Relaxed structures: Pn-3m SiC2N4(100) on Fm-3m BaSe(100)

1 cell of SiC2N4(100) on 2 of BaSe(100), with [001] along [001]; the film is strained by −0.4% and −0.4% in the plane and −0.7% along its normal. The learned potential PET-MAD placed the film on the substrate, for up to three pairs of terminations. DFT then relaxed up to 6 Å on each side of the interface, with the rest of the substrate held and the rest of the film rigid, and the same atoms of each slab alone.

The interface (12 Ba, 12 C, 24 N, 12 Se and 6 Si atoms), relaxed in r2SCAN+rVV10:
66
Lattice="4.6734 4.6734 0 -4.6734 4.6734 0 0 0 50.4" pbc="T T F"
Se 0.002 0.005 6.678
Ba -2.334 2.341 6.701
Ba 2.339 2.34 6.701
Se 0.002 4.679 6.678
Ba 0.003 0.005 9.93
Se -2.335 2.343 9.936
Se 2.338 2.343 9.936
Ba 0.003 4.679 9.93
Se 0 0 13.251
Ba -2.337 2.337 13.251
Ba 2.337 2.337 13.251
Se 0 4.673 13.251
Ba 0 0 16.556
Se -2.337 2.337 16.556
Se 2.337 2.337 16.556
Ba 0 4.673 16.556
Ba 2.203 6.931 19.829
Se -0.089 4.545 19.878
Ba -2.411 6.914 19.875
Se 4.546 4.622 19.958
Se -2.337 6.73 22.946
Ba -0.188 4.392 23.161
Ba 4.407 4.684 23.809
Se 1.915 6.928 23.792
N 0.214 2.459 25.405
C 0.967 3.355 25.596
N 1.778 4.336 25.641
Si 1.48 5.992 25.849
N -0.167 6.35 26.153
C -1.189 6.056 26.74
N 2.407 6.615 27.126
N -2.251 5.776 27.24
C -1.195 1.702 27.648
N -0.184 1.491 28.262
Si -3.225 5.942 28.624
N 2.03 2.6 29.492
N -3.122 4.522 29.508
C -2.889 3.553 30.191
C 1.787 3.558 30.187
N 1.54 4.515 30.883
N 2.021 7.261 30.879
Si 1.788 5.889 31.843
N 3.166 5.641 32.798
N 0.413 6.139 32.801
C -0.55 1.215 33.493
C -0.562 5.897 33.477
N 0.414 1.458 34.176
N -1.524 5.66 34.168
Si -2.887 5.894 35.137
N 2.03 2.6 36.086
N -3.122 4.522 36.102
C -2.889 3.553 36.785
C 1.787 3.558 36.781
N 1.54 4.515 37.477
N 2.021 7.261 37.473
Si 1.77 5.886 38.395
N 0.382 6.128 39.338
N 3.119 5.676 39.388
C -0.476 0.701 39.788
C -0.479 5.609 39.987
N -4.008 5.141 40.125
N -1.347 5.118 40.67
Si -2.808 4.384 40.945
N -2.985 3.055 41.842
C -1.945 2.387 42.27
N -1.045 1.727 42.63

The strained slab of Pn-3m SiC2N4(100) alone (12 C, 24 N and 6 Si atoms), relaxed in r2SCAN+rVV10:
42
Lattice="4.6734 4.6734 0 -4.6734 4.6734 0 0 0 32" pbc="T T F"
N -0.995 7.275 7.438
C 2.6 3.052 7.52
N 1.369 3.447 7.639
Si 0.733 4.664 8.469
N -0.873 4.589 8.84
C -1.782 5.217 9.346
N 1.615 5.789 9.346
C 2.785 5.965 9.641
N -2.71 5.778 9.851
N -0.771 1.562 9.978
Si 0.643 1.321 10.865
N 0.924 2.7 11.8
N -4.228 4.622 11.817
C 0.681 3.657 12.496
C 0.679 8.326 12.5
N 0.434 4.614 13.191
N 0.915 7.361 13.187
Si 0.682 5.989 14.151
N 2.06 5.741 15.107
N -0.693 6.239 15.109
C -1.667 5.996 15.786
C 3.018 5.988 15.801
N -0.692 1.558 16.485
N -2.629 5.759 16.476
Si 0.681 1.32 17.446
N 0.924 2.7 18.395
N -4.228 4.622 18.411
C 0.681 3.657 19.09
C 0.679 8.326 19.094
N 0.434 4.614 19.785
N 0.915 7.361 19.781
Si 0.665 5.986 20.703
N -0.723 6.228 21.646
N 2.013 5.776 21.696
C 3.092 5.474 22.096
C -1.584 5.708 22.296
N -0.44 0.567 22.434
N -2.453 5.218 22.979
Si -3.914 4.483 23.253
N 0.583 7.828 24.15
C 1.623 7.16 24.578
N 2.523 6.5 24.939
